Relaxed structures from a DFT study of interstitial O in a stack of amorphous HfO2 between TaN(001) electrodes with 4.8 more O per nm²

They can include metastable forms and reference structures, such as a clean host or a free molecule. Learned potentials proposed many of the starting structures, and made any amorphous part.

A periodic cell (Hf57N65O126Ta65), relaxed in r2SCAN:
313
Lattice="11.2093 0 0 0 11.2093 0 -0.2153 0.2225 28.7962" pbc="T T T"
Ta 3.709 1.225 0.018
N 5.816 1.397 0.04
Ta 7.866 1.859 0.042
Ta 1.117 2.76 0.046
Ta 5.569 3.634 0.08
Ta 9.794 4.23 0.086
N 5.168 5.785 0.11
Ta 7.278 6.428 0.091
Ta 2.074 9.734 0.129
Ta 10.951 0.218 0.244
N 3.317 3.255 0.162
N 0.659 4.873 0.205
N 6.708 8.366 0.191
N 11.126 9.197 0.192
N 4.177 10.15 0.164
N 9.408 6.41 0.269
N 2.32 7.636 0.26
N 2.914 5.431 1.52
Ta 8.54 10.909 1.921
Ta 10.264 2.32 2
Ta 7.668 3.885 2.037
Ta 1.675 0.571 2.113
N 3.706 1.27 2.135
N 0.267 7.021 2.072
N 4.584 7.983 2.092
N 7.12 6.026 2.212
Ta 5.853 1.363 2.323
N 8.078 1.763 2.316
N 1.205 2.781 2.349
Ta 3.26 3.479 2.302
N 5.475 3.591 2.271
Ta 0.923 4.983 2.341
Ta 4.909 5.759 2.341
Ta 9.269 6.699 2.339
Ta 6.876 8.293 2.329
N 8.972 8.846 2.255
N 2.082 9.534 2.28
Ta 4.178 10.249 2.315
N 6.36 10.431 2.316
N 10.667 0.138 2.374
N 9.836 4.489 2.364
Ta 2.478 7.324 2.366
Ta 11.104 9.141 2.396
N 10.225 2.34 4.05
N 1.618 0.57 4.346
Ta 3.849 0.956 4.314
N 7.608 4.018 4.327
Ta 4.748 7.797 4.313
N 8.464 10.913 4.321
Ta 7.198 6.274 4.356
Ta 0.322 7.183 4.361
Ta 1.889 9.567 4.428
N 3.218 3.101 4.502
Ta 5.392 3.499 4.469
N 0.721 4.963 4.525
Ta 2.927 5.34 4.46
N 9.409 6.51 4.521
Ta 8.933 8.715 4.5
Ta 6.264 10.584 4.462
Ta 10.596 0.273 4.606
N 6.031 1.461 4.586
Ta 8.219 1.885 4.606
Ta 1.055 2.712 4.619
Ta 9.811 4.356 4.648
N 2.558 7.507 4.57
N 6.794 8.443 4.642
N 4.143 9.943 4.552
N 5.094 5.675 4.688
N 10.972 9.322 4.686
N 3.579 0.919 6.505
Ta 1.444 0.706 6.614
N 5.637 3.666 6.638
Ta 7.821 3.972 6.582
N 7.265 6.187 6.617
N 0.363 6.939 6.631
N 4.534 7.884 6.584
N 2.04 9.724 6.629
N 6.371 10.565 6.635
Ta 8.548 10.832 6.6
N 7.952 1.779 6.723
Ta 10.211 2.323 6.685
Ta 3.456 3.088 6.715
Ta 0.65 4.709 6.667
N 2.871 5.3 6.73
Ta 9.418 6.796 6.723
Ta 2.414 7.555 6.745
N 8.887 8.801 6.75
Ta 5.707 1.471 6.833
Ta 4.213 10.062 6.805
Ta 6.634 8.357 6.881
Ta 11.145 9.12 6.941
N 10.614 0.083 6.961
N 1.208 2.739 6.968
N 9.818 4.571 6.999
Ta 5.079 5.756 6.952
N 1.623 0.546 8.759
Ta 3.827 0.926 8.815
Ta 8.075 2.107 8.816
N 10.151 2.317 8.762
N 3.188 3.052 8.839
N 7.673 4.098 8.794
N 0.741 4.951 8.84
Ta 6.347 10.323 8.83
N 8.439 10.84 8.75
Ta 5.336 3.658 8.892
Ta 7.186 6.147 8.88
N 9.331 6.734 8.859
Ta 0.366 7.212 8.933
N 2.528 7.378 8.886
Ta 4.675 7.869 8.911
Ta 1.963 9.581 8.904
N 5.995 1.454 9.002
Ta 2.886 5.184 9.002
N 4.132 9.967 9.04
N 6.924 8.282 9.081
N 10.926 9.188 9.142
Ta 10.438 11.131 9.167
Ta 9.924 4.497 9.336
N 4.988 5.757 9.264
Ta 0.963 2.471 9.465
Ta 8.838 8.727 9.726
O -0.067 0.954 10.664
O 7.981 2.2 10.806
O 11.032 3.531 10.832
O 6.231 10.518 10.816
O 4.063 0.782 10.915
O 5.17 3.494 10.88
O 2.708 4.967 10.927
O 7.176 5.86 10.883
O 2.214 9.601 10.946
O 0.701 7.125 11.001
O 9.395 10.286 10.961
O 1.931 2.24 11.147
O 9.749 5.421 11.069
O 4.692 7.871 11.051
Hf 6.053 1.319 11.306
Hf 5.277 5.919 11.544
O 8.511 8.061 11.478
Hf 4.244 9.906 11.581
Hf 0.674 5.233 11.947
Hf 3.455 3.099 12.263
Hf 0.824 0.931 12.472
Hf 8.599 6.225 12.525
Hf 1.32 8.496 12.502
Hf 8.808 2.557 12.629
O 0.227 10.228 12.707
Hf 9.35 9.588 12.849
O 7.518 1.045 12.881
O 5.213 2.293 13.016
O 7.862 4.289 13.014
O 4.341 4.892 13.046
O 6.49 6.633 13.078
O 5.241 10.832 13.073
O 1.852 4.052 13.22
O 10.382 7.901 13.194
O 3.167 9.13 13.261
O 2.581 1.329 13.381
O 10.561 1.899 13.374
O 1.622 6.571 13.358
O 10.498 5.346 13.487
O 7.709 8.962 14.134
Hf 5.96 0.944 14.273
O 9.444 10.811 14.478
Hf 2.984 5.226 14.561
O 8.512 2.595 14.745
O 4.25 6.972 14.672
O 8.449 6.253 14.806
Hf 6.292 7.567 14.816
O 1.18 8.585 14.838
Hf 11.072 6.754 14.87
Hf 7.423 4.322 15.042
O 3.347 3.207 15.134
O 0.653 0.456 15.193
Hf 3.264 8.569 15.343
Hf 2.533 1.203 15.387
Hf 9.971 1.413 15.516
O 4.445 0.671 15.615
O 5.17 9.229 15.696
O 7.053 0.165 15.794
O 6.123 3.047 15.934
O 1.604 6.166 15.857
O 10.016 8.341 15.885
Hf 8.326 9.783 15.947
O 6.292 5.888 16.074
Hf 0.362 9.829 16.181
O 11.077 2.877 16.324
O 2.51 10.306 16.488
O 7.351 8.094 16.649
O 3.724 5.151 16.763
O 10.512 5.754 16.778
O 8.383 4.348 16.873
Hf 8.599 6.498 16.914
O 9.873 10.831 16.888
Hf 4.312 3.24 16.965
Hf 5.469 10.757 17.092
O 2.645 2.027 17.23
O 3.462 7.671 17.244
O 8.952 1.804 17.515
Hf 10.339 3.925 17.761
O 5.386 1.578 17.858
Hf 2.073 6.219 17.863
Hf 5.221 6.41 17.851
O 0.81 8.886 17.918
O 7.199 10.193 17.944
O 0.783 0.491 18.125
Hf 7.211 2.746 18.072
O 1.222 4.344 18.448
O 5.704 4.28 18.402
O 9.403 7.622 18.404
O 7.308 6.314 18.649
Hf 2.256 10.301 18.734
Hf 10.052 0.418 18.814
O 4.41 10.602 18.834
Hf 1.668 2.302 18.95
O 5.568 8.095 19.099
Hf 7.609 8.532 19.115
O 10.853 2.424 19.212
O 3.615 3.098 19.227
O 3.712 5.937 19.159
O 8.493 3.715 19.338
O 0.946 6.791 19.53
O 9.302 9.855 19.511
Hf 10.835 8.407 19.613
Hf 4.675 1.344 19.84
O 6.764 1.634 19.804
O 2.636 0.823 19.976
O 0.634 10.155 20.12
O 2.829 9 20.171
O 10.283 5.005 20.323
Hf 4.493 4.523 20.383
Hf 8.182 5.436 20.406
O 9.133 1.165 20.464
O 8.436 7.404 20.77
Hf 4.765 9.097 20.775
Hf 9.975 2.923 21.046
O 6.973 9.473 20.972
Hf 1.034 5.421 21.093
O 6.314 4.953 21.224
Hf 7.435 0.366 21.317
O 0.915 3.22 21.381
O 5.25 11.304 21.355
O 4.85 2.761 21.496
O 3.026 5.031 21.63
O 4.716 7.419 21.785
O 10.83 8.444 21.753
Hf 1.61 9.542 21.899
O 8.544 4.168 22.115
O 1.828 7.247 22.155
Hf 8.54 8.593 22.433
O 3.523 9.945 22.4
O 8.87 10.611 22.462
O 7.204 1.734 22.704
O 10.303 1.901 22.731
O 0.808 11.269 22.664
Hf 6.277 3.556 22.845
O 0.06 5.402 22.809
Hf 3.639 6.457 23.121
O 9.274 6.87 23.193
Hf 4.355 0.336 23.301
Hf 0.983 2.346 23.34
Hf 0.182 7.401 23.565
O 4.775 4.771 23.839
Hf 10.331 11.049 23.78
Hf 9.387 4.881 23.855
O 6.192 10.876 23.873
O 2.737 1.379 23.97
O 7.264 8.336 23.991
O 1.376 9.056 24.056
O 9.924 9.021 24.25
O 5.23 2.18 24.287
O 2.091 3.823 24.318
O 4.437 7.944 24.458
O 7.549 3.429 24.558
O 10.755 3.525 24.636
O 2.033 6.619 24.625
O 7.883 5.751 24.835
O 9.034 0.957 24.877
Hf 7.079 1.361 24.975
O 3.746 10.443 25.004
O 0.413 1.048 25.145
O 10.544 6.251 25.138
Hf 5.942 9.347 25.182
Hf 3.899 3.485 25.36
Hf 8.703 7.56 25.425
Hf 2.781 8.427 25.5
Hf 0.939 4.927 25.655
Hf 2.262 0.429 25.851
Hf 10.055 2.253 26.312
O 7.791 9.282 26.313
Hf 7.389 4.512 26.409
O 6.086 11.277 26.356
O 3.462 1.788 26.649
O 2.82 4.759 26.566
O 5.412 3.923 26.731
O 9.442 4.296 26.733
O 7.79 2.249 26.76
O 0.689 3.2 26.85
O 1.947 9.847 26.826
O 7.338 6.598 26.95
O 3.454 7.223 27.029
O 5.032 9.033 26.98
O 0.942 6.575 27.086
O 9.917 8.09 27.073
O 10.022 11.19 27.07
Ta 9.073 9.796 27.869
Ta 5.832 10.575 28.134
Ta 2.568 5.88 28.252
N 1.535 0.895 28.449
N 9.919 2.319 28.499
N 7.445 4.366 28.632
Ta -0.132 7.328 28.575
Ta 4.351 8.047 28.659
N 7.647 11.036 28.768
